Relaxed surfaces of KCsAs (R-3m)

Miller indices refer to the conventional cell with roughly a = 5.7 Å, c = 23.8 Å. A slab's termination, or an adsorbate's site, needn't be the most stable one. Unless it was free, the lattice is the bulk crystal's, which may come from another functional.

A (0001) slab (4 As, 4 Cs and 4 K atoms), relaxed in r2SCAN+rVV10:
12
Lattice="5.6933 0 0 -2.8467 4.9306 0 0 0 30.5331" pbc="T T F"
Cs 0 0 8.035
As 0 3.287 10.006
K 2.847 1.644 10.771
K 0 0 11.732
As 0 3.287 12.558
Cs 2.847 1.644 14.377
Cs 0 3.287 16.156
As 2.847 1.644 17.976
K 0 0 18.801
K 0 3.287 19.762
As 2.847 1.644 20.527
Cs 0 0 22.499
